Relaxed point defects in KSbP2Se6 (P21)

Each is one defect in a periodic cell, named by the atoms that it adds and removes. Nearby atoms may have rearranged, and its site needn't be the most stable one. Unless it was free, the lattice is the bulk crystal's, which may come from another functional.

Se in place of one Sb atom (K6P12Sb5Se37, charge +1), loosely relaxed in r2SCAN+rVV10:
60
Lattice="6.8861 7.9629 0.0232 6.655 0 10.0353 7.1172 -7.9629 -9.9889" pbc="T T T"
P 9.102 -3.944 -7.947
Se 6.522 -6.373 -7.58
P 8.377 -5.693 -6.716
Se 10.913 -3.375 -6.718
Se 12.783 -0.666 -5.257
Se 9.259 -2.54 -5.041
Sb 11.586 1.749 -4.91
Sb 11.755 -6.286 -4.772
Se 8.072 -4.658 -4.658
Se 4.115 -3.215 -3.261
P 5.649 -1.628 -3.315
Se 10.951 -3.187 -3.203
P 12.51 -1.566 -3.243
Se 16.858 0.647 -2.974
Se 9.97 0.748 -3.003
Se 7.552 -2.336 -2.515
Se 14.289 -2.4 -2.354
Se 6.374 1.605 -2.317
Se 13.332 1.635 -2.294
Se 13.222 -6.34 -2.207
P 4.918 0.028 -1.964
P 11.804 0.116 -1.931
P 18.668 0.015 -1.843
K 5.609 3.927 -0.084
Se 9.15 -4.667 -0.026
Se 4.679 -0.738 0.006
Se 11.548 -0.631 0.047
K 1.394 -0.057 0.033
K 8.226 -0.029 0.045
Se 9.142 3.308 -0.007
K 12.455 3.934 -0.043
Se 16.045 -4.577 0.095
K 12.42 -3.988 0.087
Se 18.414 -0.713 0.139
K 15.103 -0.058 0.094
P 8.878 -3.933 1.95
P 8.859 4.036 1.967
Se 7.419 -2.355 2.302
Se 7.38 5.601 2.328
Se 6.235 1.637 2.438
Se 13.148 1.626 2.417
Se 14.344 -2.36 2.542
Se 10.704 -3.32 3.076
Se 10.684 4.681 3.079
Se 2.824 0.739 3.245
Se 9.653 0.777 3.241
Se 16.495 0.727 3.302
P 8.108 2.351 3.261
P 14.991 2.356 3.269
Se 12.563 -0.65 4.726
Se 5.717 -0.718 4.793
Sb 8.955 -2.263 4.87
Sb 8.949 5.694 4.876
Sb 11.434 1.742 5.174
Se 7.836 3.289 5.283
Se 14.71 3.304 5.287
Se 10.737 4.75 6.827
P 12.312 6.304 6.837
Se 9.734 0.686 6.997
Se 14.175 5.582 7.663

Se in place of one Sb atom (K6P12Sb5Se37, charge -1), loosely relaxed in r2SCAN+rVV10:
60
Lattice="6.8861 7.9629 0.0232 6.655 0 10.0353 7.1172 -7.9629 -9.9889" pbc="T T T"
P 8.957 -3.987 -7.977
Se 6.46 -6.475 -7.63
Se 10.907 -3.319 -6.986
P 8.255 -5.697 -6.694
Se 9.991 -2.002 -5.217
Se 13.173 -0.533 -5.068
Sb 11.596 -6.272 -4.904
Se 7.898 -4.911 -4.71
Sb 12.069 1.882 -4.647
Se 11.03 -3.093 -3.421
Se 4.05 -3.219 -3.217
P 5.661 -1.68 -3.154
P 12.713 -1.556 -3.15
Se 9.988 0.634 -3.075
Se 16.769 0.689 -3.028
Se 13.169 -6.329 -2.265
Se 7.405 -2.481 -2.224
Se 14.392 -2.472 -2.169
Se 6.324 1.586 -2.231
Se 13.142 1.662 -2.051
P 4.841 0.017 -1.911
P 11.705 0.004 -1.862
P 18.596 0.049 -1.913
K 5.584 3.982 -0.058
Se 9.112 -4.649 -0.008
K 1.257 -0.006 -0.009
K 8.206 -0.039 0.014
Se 9.116 3.297 -0.002
Se 16.123 -4.747 0.119
K 12.391 -4.121 0.058
Se 11.439 -0.819 0.083
Se 4.517 -0.685 0.073
Se 18.321 -0.722 0.052
K 12.352 4.012 0.119
K 15.071 -0.044 0.227
P 8.851 -3.907 1.975
P 8.858 4.033 1.975
Se 14.165 -2.453 2.292
Se 7.389 -2.326 2.298
Se 7.407 5.618 2.321
Se 6.263 1.634 2.414
Se 13.156 1.621 2.486
Se 10.688 -3.256 3.077
Se 10.693 4.646 3.09
Se 2.775 0.741 3.179
Se 9.669 0.785 3.23
Se 16.636 0.869 3.257
P 15.055 2.337 3.287
P 8.115 2.354 3.278
Se 5.677 -0.688 4.759
Sb 8.952 -2.271 4.9
Se 12.669 -0.737 4.864
Sb 8.984 5.702 4.885
Sb 11.523 1.645 5.17
Se 7.817 3.312 5.287
Se 14.702 3.308 5.292
Se 10.763 4.732 6.792
P 12.272 6.338 6.8
Se 9.712 0.667 6.963
Se 14.126 5.626 7.661

Se in place of one Sb atom (K6P12Sb5Se37, charge -3), loosely relaxed in r2SCAN+rVV10:
60
Lattice="6.8861 7.9629 0.0232 6.655 0 10.0353 7.1172 -7.9629 -9.9889" pbc="T T T"
P 9.13 -4.062 -8.021
Se 6.368 -6.415 -7.676
Se 11.091 -3.798 -7.055
Se 9.797 -7.303 -6.776
P 8.218 -5.712 -6.773
Se 12.912 -0.62 -5.167
Sb 11.473 -5.967 -5.133
Se 7.862 -4.928 -4.791
Se 9.492 -1.917 -4.755
Sb 12.079 1.89 -4.722
Se 10.821 -3.1 -3.349
Se 4.034 -3.177 -3.197
P 12.566 -1.584 -3.198
P 5.65 -1.665 -3.072
Se 16.79 0.741 -3.103
Se 10.033 0.948 -2.853
Se 13.18 -6.315 -2.256
Se 14.37 -2.414 -2.309
Se 6.323 1.604 -2.127
Se 13.317 1.62 -2.093
Se 7.298 -2.521 -2.037
P 18.603 0.076 -2.007
P 4.824 0.044 -1.854
P 11.768 0.085 -1.855
Se 15.962 -4.816 -0.01
Se 9.252 -4.689 0.04
K 12.527 -4.021 0.03
Se 18.309 -0.742 -0.039
K 8.358 -0.068 -0.041
K 1.155 -0.032 -0.016
Se 9.174 3.315 -0.023
K 5.446 3.942 -0.005
Se 11.572 -0.761 0.107
Se 4.432 -0.679 0.109
K 15.126 -0.065 0.184
K 12.355 3.912 0.186
P 8.944 -3.908 2
P 8.88 4.054 1.957
Se 14.393 -2.441 2.274
Se 7.463 -2.334 2.263
Se 6.451 1.464 2.256
Se 7.359 5.568 2.279
Se 13.233 1.622 2.505
Se 10.738 -3.208 3.133
Se 10.672 4.737 3.094
Se 9.799 0.807 3.233
P 8.176 2.318 3.203
P 15.118 2.352 3.322
Se 16.615 0.816 3.396
Se 5.691 -0.723 4.72
Sb 8.908 -2.218 4.921
Se 12.745 -0.725 4.946
Sb 8.908 5.693 4.975
Sb 11.569 1.651 5.206
Se 7.777 3.245 5.219
Se 14.716 3.344 5.313
P 12.268 6.355 6.709
Se 10.72 4.748 6.806
Se 9.722 0.706 6.976
Se 14.081 5.595 7.659

Se in place of one Sb atom (K6P12Sb5Se37, charge -2, atomic moments summing to 0.6 μB), relaxed in r2SCAN+rVV10:
60
Lattice="6.8861 7.9629 0.0232 6.655 0 10.0353 7.1172 -7.9629 -9.9889" pbc="T T T"
P 9.109 -4.033 -8.003
Se 6.402 -6.454 -7.676
Se 11.052 -3.664 -7.043
P 8.237 -5.719 -6.77
Sb 11.562 -6.24 -5.057
Se 12.99 -0.586 -5.132
Se 9.671 -2.07 -4.933
Se 7.859 -5.009 -4.763
Sb 12.074 1.894 -4.707
Se 10.971 -3.072 -3.331
Se 4.048 -3.188 -3.203
P 12.646 -1.527 -3.155
P 5.663 -1.662 -3.121
Se 16.768 0.705 -3.096
Se 10.001 0.789 -2.943
Se 13.15 -6.32 -2.268
Se 14.414 -2.391 -2.252
Se 7.376 -2.484 -2.158
Se 6.325 1.603 -2.181
Se 13.232 1.688 -2.066
P 18.579 0.066 -1.959
P 4.835 0.038 -1.888
P 11.749 0.085 -1.846
Se 15.969 -4.803 0.022
Se 9.221 -4.647 0.02
Se 18.288 -0.734 0.002
K 1.181 -0.035 -0.02
K 8.298 -0.042 -0.016
Se 9.133 3.307 -0.005
K 5.456 3.95 -0.018
K 12.515 -4.023 0.058
Se 11.537 -0.753 0.111
Se 4.472 -0.678 0.083
K 15.079 -0.028 0.227
K 12.354 3.992 0.156
P 8.915 -3.894 1.988
P 8.854 4.044 1.973
Se 14.356 -2.434 2.325
Se 7.449 -2.31 2.269
Se 7.357 5.583 2.308
Se 6.352 1.526 2.359
Se 13.192 1.656 2.496
Se 10.733 -3.223 3.11
Se 10.663 4.697 3.101
Se 2.717 0.645 3.158
Se 9.744 0.803 3.228
Se 16.606 0.842 3.341
P 8.146 2.333 3.259
P 15.092 2.362 3.307
Se 5.7 -0.713 4.74
Sb 8.96 -2.238 4.912
Se 12.701 -0.726 4.895
Sb 8.906 5.716 4.929
Sb 11.554 1.66 5.184
Se 7.793 3.275 5.264
Se 14.705 3.351 5.301
Se 10.727 4.742 6.789
P 12.252 6.344 6.768
Se 9.722 0.689 6.96
Se 14.083 5.606 7.665

Se in place of one Sb atom (K6P12Sb5Se37, charge -4, atomic moments summing to 0.5 μB), relaxed in r2SCAN+rVV10:
60
Lattice="6.8861 7.9629 0.0232 6.655 0 10.0353 7.1172 -7.9629 -9.9889" pbc="T T T"
P 9.116 -4.049 -8.061
Se 6.295 -6.34 -7.682
Se 11.144 -3.821 -7.162
Se 9.713 -7.282 -6.75
P 8.172 -5.678 -6.8
Sb 11.219 -5.691 -5.142
Se 12.993 -0.543 -5.141
Se 7.777 -4.82 -4.828
Se 9.511 -1.918 -4.834
Sb 12.14 1.977 -4.739
Se 10.865 -3.061 -3.415
Se 4.013 -3.162 -3.228
P 12.591 -1.502 -3.187
P 5.633 -1.678 -3.096
Se 16.744 0.499 -3.044
Se 10.001 0.918 -2.801
Se 14.354 -2.414 -2.279
Se 6.369 1.563 -2.158
Se 13.091 -6.367 -2.114
Se 7.309 -2.505 -2.072
Se 13.292 1.723 -2.1
P 4.834 0.044 -1.88
P 18.57 -0.032 -1.949
P 11.774 0.148 -1.844
K 8.414 -0.08 -0.059
Se 15.943 -4.843 -0.032
Se 9.267 -4.646 0.013
K 12.502 -3.964 0.037
Se 18.308 -0.916 0.012
Se 9.224 3.297 0.027
K 5.516 3.842 -0.03
Se 4.428 -0.653 0.095
Se 11.64 -0.711 0.122
K 1.11 -0.067 0.066
K 15.188 0.007 0.119
K 12.354 3.99 0.179
P 8.969 -3.894 1.989
P 8.898 4.038 2.008
Se 14.439 -2.381 2.203
Se 7.481 -2.314 2.235
Se 6.507 1.397 2.229
Se 7.337 5.505 2.313
Se 13.219 1.65 2.449
Se 10.726 -3.17 3.14
Se 10.683 4.733 3.142
Se 9.811 0.766 3.239
P 8.18 2.28 3.217
Se 16.583 0.812 3.345
P 15.111 2.356 3.279
Se 5.789 -0.825 4.779
Sb 8.756 -2.169 4.887
Se 12.735 -0.74 4.92
Sb 8.931 5.627 5.127
Sb 11.576 1.644 5.159
Se 7.775 3.159 5.248
Se 14.704 3.342 5.278
Se 10.784 4.661 6.842
P 12.331 6.303 6.752
Se 9.732 0.74 6.973
Se 14.143 5.542 7.713

Se in place of one P atom (K6P11Sb6Se37, charge +1), loosely relaxed in r2SCAN+rVV10:
60
Lattice="6.8861 7.9629 0.0232 6.655 0 10.0353 7.1172 -7.9629 -9.9889" pbc="T T T"
P 9.146 -3.934 -8.08
Se 6.462 -6.481 -7.703
Se 10.961 -3.448 -6.879
Se 8.298 -5.663 -6.568
Se 12.794 -0.709 -5.256
Sb 9.384 -2.069 -5.197
Sb 11.731 1.738 -4.902
Sb 11.756 -6.272 -4.775
Se 7.809 -3.995 -4.196
Se 3.971 -3.233 -3.261
P 5.487 -1.662 -3.284
Se 10.962 -3.149 -3.201
P 12.552 -1.619 -3.212
Se 16.864 0.673 -2.974
Se 9.999 0.776 -3.044
Se 7.353 -2.5 -2.35
Se 14.402 -2.347 -2.362
Se 6.426 1.525 -2.282
Se 13.318 1.621 -2.334
Se 13.263 -6.381 -2.214
P 4.9 0.021 -1.924
P 11.817 0.087 -1.947
P 18.672 0.018 -1.848
Se 9.118 -4.641 -0.07
Se 16.056 -4.718 0.019
K 12.417 -3.985 -0.017
Se 4.696 -0.797 0.032
Se 11.545 -0.633 0.039
K 1.395 -0.127 0.04
K 15.126 -0.019 0.036
Se 9.107 3.291 0.013
K 12.363 3.777 0.025
K 5.605 3.908 -0.04
Se 18.415 -0.729 0.132
K 8.28 -0.005 0.118
P 8.846 -3.921 1.913
P 8.881 4.002 2.003
Se 7.354 -2.371 2.266
Se 14.365 -2.365 2.34
Se 13.171 1.526 2.429
Se 7.427 5.583 2.365
Se 6.272 1.591 2.461
Se 10.654 -3.265 3.039
Se 10.715 4.617 3.111
Se 2.896 0.691 3.243
Se 16.623 0.849 3.176
P 15 2.349 3.236
Se 9.686 0.755 3.288
P 8.125 2.325 3.302
Sb 8.859 -2.247 4.814
Se 5.675 -0.737 4.79
Se 12.578 -0.739 4.775
Sb 8.975 5.689 4.905
Sb 11.496 1.716 5.181
Se 14.687 3.287 5.249
Se 7.85 3.278 5.314
Se 10.751 4.713 6.85
P 12.298 6.288 6.841
Se 9.749 0.738 7.027
Se 14.17 5.564 7.644

Se in place of one P atom (K6P11Sb6Se37, charge +3), relaxed in r2SCAN+rVV10:
60
Lattice="6.8861 7.9629 0.0232 6.655 0 10.0353 7.1172 -7.9629 -9.9889" pbc="T T T"
P 9.167 -3.365 -8.419
Se 10.844 -3.383 -7.053
Se 7.035 -5.084 -6.074
Se 15.029 0.804 -5.962
Sb 9.766 -1.582 -5.329
Se 12.375 -0.616 -5.314
Sb 11.313 2.057 -4.628
Se 8.171 -3.867 -4.268
Se 11.055 -3.209 -3.439
Se 3.884 -3.177 -3.271
P 5.5 -1.703 -3.323
P 12.53 -1.585 -3.277
Se 9.744 0.556 -2.965
Se 16.914 0.579 -3.026
Se 14.419 -2.201 -2.484
Se 13.043 1.699 -2.423
Se 7.246 -2.727 -2.326
Se 6.399 1.507 -2.271
Se 13.336 -6.586 -2.123
P 11.686 0.023 -1.968
P 4.922 -0.044 -1.913
P 18.665 -0.117 -1.815
Se 9.13 -4.516 -0.152
K 12.423 -4.001 -0.143
K 15.109 0.206 -0.143
Se 15.864 -4.691 0.016
Se 4.718 -0.847 0.047
Se 11.555 -0.678 0.017
Se 9.03 3.18 0.048
Se 18.295 -0.865 0.149
K 1.365 -0.357 0.149
K 8.283 -0.107 0.117
K 5.559 3.748 0.069
K 12.229 3.757 0.077
P 8.854 -3.882 1.857
P 8.85 3.875 2.046
Se 14.274 -2.054 2.141
Se 7.304 -2.392 2.281
Se 13.2 1.513 2.386
Se 6.333 1.39 2.509
Se 7.352 5.409 2.483
Se 16.779 0.972 2.94
Se 10.628 -3.132 2.993
Se 3.095 1.055 3.031
P 15.04 2.334 3.128
Se 10.724 4.481 3.087
Se 9.751 0.644 3.308
P 8.165 2.182 3.359
Sb 8.726 -2.162 4.702
Se 12.671 -0.736 4.794
Se 5.628 -1.019 4.851
Sb 9.06 5.508 4.937
Sb 4.783 1.478 5.176
Se 14.812 3.224 5.18
Sb 11.498 1.695 5.275
Se 7.905 3.123 5.374
P 12.277 6.102 6.94
Se 9.757 0.645 7.047
Se 10.679 4.56 6.962
Se 14.118 5.349 7.748

Se in place of one P atom (K6P11Sb6Se37, charge -1), relaxed in r2SCAN+rVV10:
60
Lattice="6.8861 7.9629 0.0232 6.655 0 10.0353 7.1172 -7.9629 -9.9889" pbc="T T T"
P 9.019 -3.873 -8
Se 6.239 -6.256 -7.574
Se 10.855 -3.468 -6.814
Se 8.181 -5.594 -6.495
Se 12.757 -0.679 -5.239
Sb 9.259 -2.124 -5.063
Sb 11.658 1.758 -4.924
Se 7.663 -4.15 -4.578
Se 10.975 -3.188 -3.218
Se 4.096 -3.142 -3.222
P 5.621 -1.558 -3.225
P 12.528 -1.609 -3.194
Se 16.875 0.467 -3.128
Se 9.944 0.754 -3.016
Se 14.351 -2.36 -2.352
Se 7.468 -2.268 -2.311
Se 13.25 1.666 -2.281
Se 13.209 -6.408 -2.157
Se 6.345 1.673 -2.239
P 18.667 -0.027 -1.873
P 4.863 0.109 -1.931
P 11.774 0.105 -1.93
K 12.469 -3.948 -0.057
Se 9.213 -4.609 -0.037
Se 4.535 -0.604 0.047
K 8.285 0.014 -0.005
K 15.106 0.062 -0.039
Se 9.256 3.184 0.003
K 12.447 4.058 -0.013
Se 15.926 -4.727 0.115
Se 18.291 -0.753 0.116
Se 11.522 -0.647 0.051
K 5.441 3.879 0.092
K 1.2 -0.02 0.156
P 8.944 -3.873 1.935
P 8.953 3.853 1.994
Se 7.507 -2.266 2.25
Se 14.342 -2.204 2.273
Se 7.499 5.478 2.298
Se 6.357 1.427 2.37
Se 13.189 1.683 2.361
Se 10.757 -3.259 3.091
Se 3.149 -0.002 3.098
Se 10.775 4.444 3.131
Se 16.512 0.847 3.25
Se 9.769 0.723 3.265
P 8.141 2.239 3.334
P 14.995 2.45 3.253
Sb 9.082 5.905 4.662
Sb 9.005 -2.148 4.819
Se 12.623 -0.626 4.814
Sb 4.603 1.286 4.825
Se 6.007 -0.975 4.942
Sb 11.439 1.816 5.217
Se 7.822 3.197 5.253
Se 14.708 3.412 5.265
Se 10.733 4.704 6.839
Se 9.702 0.773 6.986
P 12.369 6.166 6.976
Se 14.163 5.431 7.925

Se in place of one P atom (K6P11Sb6Se37, charge -3), loosely relaxed in r2SCAN+rVV10:
60
Lattice="6.8861 7.9629 0.0232 6.655 0 10.0353 7.1172 -7.9629 -9.9889" pbc="T T T"
P 8.945 -4.305 -7.817
Se 6.427 -5.995 -7.273
Se 10.997 -3.401 -6.829
Se 14.899 0.395 -6.395
Se 12.358 -0.758 -5.219
Sb 9.205 -2.294 -5.138
Sb 10.995 -5.589 -4.891
Sb 11.723 1.885 -4.947
Se 8.594 -4.749 -4.451
Se 4.032 -3.136 -3.226
P 5.559 -1.6 -3.211
P 12.477 -1.562 -3.128
Se 16.864 0.487 -2.975
Se 10.951 -3.086 -2.887
Se 9.971 0.841 -2.824
Se 14.441 -2.264 -2.511
Se 7.425 -2.274 -2.385
Se 13.387 1.646 -2.325
Se 6.273 1.656 -2.177
Se 13.301 -6.376 -2.13
P 18.739 0.026 -1.904
P 4.807 0.065 -1.911
P 11.831 0.187 -1.881
K 12.541 3.983 -0.137
Se 9.173 -4.691 -0.023
Se 15.859 -4.422 0.048
K 12.481 -3.936 0.035
Se 4.498 -0.72 0.049
K 8.351 -0.094 -0.049
Se 9.403 3.061 -0.041
Se 18.442 -0.792 0.074
Se 11.664 -0.615 0.112
K 15.173 -0.15 0.105
K 5.349 3.902 0.088
K 1.224 0.151 0.188
P 9.014 3.848 1.896
P 8.963 -3.931 1.957
Se 7.558 5.424 2.129
Se 7.462 -2.335 2.208
Se 6.387 1.458 2.247
Se 13.163 1.632 2.308
Se 14.383 -2.372 2.587
Se 3.122 0.876 3.002
Se 10.721 -3.295 3.077
Se 10.803 4.504 3.069
P 8.149 2.234 3.192
P 14.943 2.407 3.239
Se 9.694 0.655 3.332
Se 16.485 0.85 3.341
Se 5.873 -0.888 4.817
Se 12.586 -0.61 4.831
Sb 8.471 -2.108 4.887
Sb 9.049 5.568 4.866
Sb 11.415 1.75 5.233
Se 7.788 3.239 5.181
Se 14.579 3.328 5.259
P 12.379 6.282 6.838
Se 10.762 4.724 6.863
Se 9.655 0.771 7.02
Se 14.224 5.521 7.732

Se in place of one P atom (K6P11Sb6Se37, charge -5), loosely relaxed in r2SCAN+rVV10:
60
Lattice="6.8861 7.9629 0.0232 6.655 0 10.0353 7.1172 -7.9629 -9.9889" pbc="T T T"
Se 6.491 -6.268 -7.503
P 8.519 -5.207 -7.005
Se 11.098 -3.622 -6.589
Sb 9.173 -2.434 -5.355
Sb 11.481 -6.078 -5.155
Se 12.706 -0.749 -5.183
Sb 12.127 1.84 -5.074
Se 8.179 -4.836 -4.68
Se 4.189 -3.29 -3.204
P 5.692 -1.65 -3.154
P 12.387 -1.596 -3.102
Se 16.899 0.557 -3.046
Se 10.005 0.945 -2.857
Se 10.925 -3.134 -2.821
Se 14.324 -2.284 -2.317
Se 7.448 -2.364 -2.177
Se 6.12 1.624 -2.123
Se 13.416 1.592 -2.126
Se 13.252 -6.261 -2.033
P 4.75 -0.044 -1.927
P 18.77 0.044 -1.943
P 11.779 0.189 -1.86
Se 4.374 -0.774 0.039
Se 18.433 -0.77 0.033
K 8.297 0.035 -0.017
Se 9.154 -4.763 0.108
Se 11.571 -0.604 0.145
K 1.205 0.132 0.142
Se 9.281 3.328 0.084
K 12.491 3.908 0.078
K 12.359 -3.931 0.15
K 15.139 -0.3 0.282
K 5.165 3.97 0.256
Se 15.614 -3.899 0.408
P 8.879 -3.893 2.047
P 8.939 4.136 2.047
Se 7.386 -2.348 2.271
Se 6.319 1.639 2.313
Se 7.411 5.627 2.265
Se 13.191 1.589 2.476
Se 14.226 -2.511 2.644
Se 10.692 -3.269 3.143
Se 2.735 0.682 3.21
Se 9.657 0.8 3.179
P 8.125 2.419 3.239
Se 10.726 4.655 3.25
Se 16.598 0.848 3.366
P 15.019 2.373 3.355
Se 12.699 -0.666 4.864
Se 6.135 -0.422 4.856
Sb 11.399 1.678 5.117
Sb 8.872 -2.255 5.229
Se 7.739 3.159 5.287
Se 14.609 3.238 5.368
Sb 8.928 5.625 5.378
Se 9.644 0.341 6.737
P 12.384 6.386 6.666
Se 10.578 4.522 7.18
Se 14.236 5.627 7.706
Se 9.166 2.903 8.454

Se in place of one P atom (K6P11Sb6Se37, charge +2, atomic moments summing to 0.7 μB), loosely relaxed in r2SCAN+rVV10:
60
Lattice="6.8861 7.9629 0.0232 6.655 0 10.0353 7.1172 -7.9629 -9.9889" pbc="T T T"
P 8.843 -3.895 -8.085
Se 10.664 -3.602 -6.854
Se 7.328 -5.165 -6.765
Se 15.282 0.637 -6.36
Se 12.469 -0.631 -5.352
Sb 9.215 -2.017 -5.285
Sb 11.492 1.874 -4.709
Se 7.602 -3.964 -4.422
Se 10.938 -3.183 -3.34
P 12.45 -1.592 -3.33
Se 3.968 -3.165 -3.203
P 5.55 -1.651 -3.201
Se 16.893 0.602 -3.105
Se 9.867 0.779 -2.953
Se 14.342 -2.271 -2.51
Se 13.217 1.633 -2.382
Se 7.416 -2.475 -2.326
Se 13.274 -6.522 -2.235
Se 6.387 1.589 -2.185
P 11.753 0.062 -1.964
P 18.625 -0.09 -1.858
P 4.9 0.035 -1.871
K 12.367 -3.975 -0.195
Se 9.117 -4.577 -0.08
K 15.111 0.114 -0.064
Se 11.57 -0.696 0.006
Se 9.133 3.248 0.039
K 12.377 3.858 0.021
Se 15.744 -4.782 0.051
Se 4.639 -0.768 0.099
K 1.304 -0.292 0.095
K 8.329 -0.056 0.056
K 5.398 3.797 0.148
Se 18.339 -0.7 0.157
P 8.867 -3.874 1.909
P 8.896 3.941 2.029
Se 14.319 -2.088 2.222
Se 7.411 -2.288 2.273
Se 13.162 1.597 2.438
Se 7.332 5.413 2.444
Se 6.442 1.398 2.45
Se 3.397 0.875 2.852
Se 10.689 -3.201 3.023
Se 10.724 4.601 3.109
Se 16.613 0.923 3.191
P 14.996 2.414 3.225
Se 9.843 0.704 3.285
P 8.247 2.216 3.312
Sb 8.888 -2.176 4.752
Se 12.616 -0.715 4.847
Se 5.717 -1.002 4.872
Sb 8.993 5.553 4.986
Sb 4.866 1.499 5.218
Se 14.702 3.351 5.25
Sb 11.551 1.728 5.265
Se 7.905 3.135 5.329
Se 10.662 4.615 6.949
P 12.292 6.121 6.951
Se 9.759 0.717 7.053
Se 14.08 5.356 7.848

Se in place of one P atom (K6P11Sb6Se37, charge -2, atomic moments summing to 0.6 μB), loosely relaxed in r2SCAN+rVV10:
60
Lattice="6.8861 7.9629 0.0232 6.655 0 10.0353 7.1172 -7.9629 -9.9889" pbc="T T T"
P 9.072 -4.153 -8.097
Se 6.229 -6.372 -7.435
Se 10.911 -3.68 -6.824
Se 8.086 -6.006 -6.025
Sb 9.262 -2.321 -5.211
Se 12.613 -0.83 -5.224
Sb 11.651 1.646 -4.971
Se 7.659 -4.256 -4.45
Se 4.141 -3.164 -3.198
P 12.451 -1.71 -3.154
P 5.643 -1.541 -3.182
Se 16.883 0.557 -3.16
Se 10.897 -3.266 -3.138
Se 9.901 0.686 -2.986
Se 14.324 -2.385 -2.334
Se 13.227 1.578 -2.253
Se 6.3 1.709 -2.253
Se 13.226 -6.299 -2.174
Se 7.443 -2.197 -2.208
P 4.819 0.143 -1.955
P 11.726 0.037 -1.917
P 18.691 0.074 -1.929
Se 16.107 -4.603 -0.127
Se 9.213 -4.659 0.001
K 12.496 -3.977 0.043
Se 4.483 -0.567 0.024
K 15.076 -0.017 0.018
K 8.265 0.067 0.016
Se 9.257 3.234 -0.022
K 5.534 4.013 0.047
K 12.463 4.046 -0.013
Se 11.488 -0.703 0.082
Se 18.319 -0.676 0.051
K 1.21 0.178 0.158
P 8.928 -3.891 1.96
P 8.964 3.953 1.957
Se 7.504 -2.28 2.247
Se 7.538 5.596 2.236
Se 14.454 -2.371 2.298
Se 6.352 1.548 2.333
Se 13.138 1.695 2.374
Se 3.215 0.083 3.046
Se 10.743 -3.331 3.134
Se 10.778 4.521 3.114
Se 9.71 0.777 3.227
Se 16.404 0.781 3.283
P 8.139 2.353 3.306
P 14.96 2.434 3.271
Sb 9.108 6.013 4.655
Se 12.622 -0.661 4.814
Sb 4.614 1.451 4.767
Sb 9.035 -2.21 4.929
Se 6.091 -0.799 4.896
Sb 11.443 1.773 5.138
Se 7.819 3.32 5.224
Se 14.689 3.393 5.292
Se 10.806 4.82 6.742
Se 9.679 0.769 6.914
P 12.419 6.307 6.887
Se 14.219 5.569 7.847

Se in place of one P atom (K6P11Sb6Se37, charge -4, atomic moments summing to 0.6 μB), loosely relaxed in r2SCAN+rVV10:
60
Lattice="6.8861 7.9629 0.0232 6.655 0 10.0353 7.1172 -7.9629 -9.9889" pbc="T T T"
P 8.873 -4.425 -7.771
Se 6.397 -6.111 -7.6
Se 10.979 -3.414 -6.844
Se 15.269 0.229 -6.092
Sb 11.926 1.961 -5.382
Se 12.501 -0.738 -5.276
Sb 9.213 -2.277 -5.179
Sb 11.072 -5.504 -4.814
Se 8.609 -4.726 -4.491
Se 4.043 -3.141 -3.244
P 5.549 -1.589 -3.218
P 12.486 -1.457 -3.148
Se 10.933 -2.967 -2.897
Se 16.896 0.556 -2.921
Se 10.021 0.952 -2.871
Se 14.414 -2.248 -2.5
Se 7.411 -2.267 -2.39
Se 13.46 1.715 -2.256
Se 6.259 1.651 -2.192
Se 13.332 -6.434 -1.93
P 4.78 0.074 -1.929
P 11.856 0.314 -1.918
P 18.727 -0.003 -1.836
K 8.443 -0.086 -0.157
K 12.51 4.025 -0.105
Se 9.205 -4.638 0.005
K 12.48 -3.853 0.02
Se 4.456 -0.704 0.033
Se 9.357 3.126 -0.045
Se 15.807 -4.589 0.098
Se 18.344 -0.917 0.09
Se 11.688 -0.56 0.068
K 15.136 -0.096 0.11
K 5.255 3.805 0.053
K 1.175 0.004 0.386
P 8.949 3.832 1.922
P 8.954 -3.873 1.976
Se 6.456 1.322 2.122
Se 7.485 -2.259 2.197
Se 7.329 5.248 2.206
Se 13.161 1.675 2.31
Se 14.354 -2.444 2.572
Se 10.698 4.629 3.047
Se 3.36 0.865 3.108
Se 10.691 -3.243 3.155
P 8.149 2.134 3.167
P 14.93 2.463 3.25
Se 9.767 0.623 3.269
Se 16.451 0.876 3.315
Se 12.589 -0.581 4.836
Sb 8.5 -2.068 4.94
Se 5.888 -0.871 4.867
Sb 8.798 5.57 4.858
Sb 11.377 1.782 5.216
Se 7.737 2.962 5.172
Se 14.56 3.371 5.266
Se 10.744 4.743 6.857
P 12.36 6.273 6.87
Se 9.631 0.8 7.003
Se 14.209 5.509 7.772
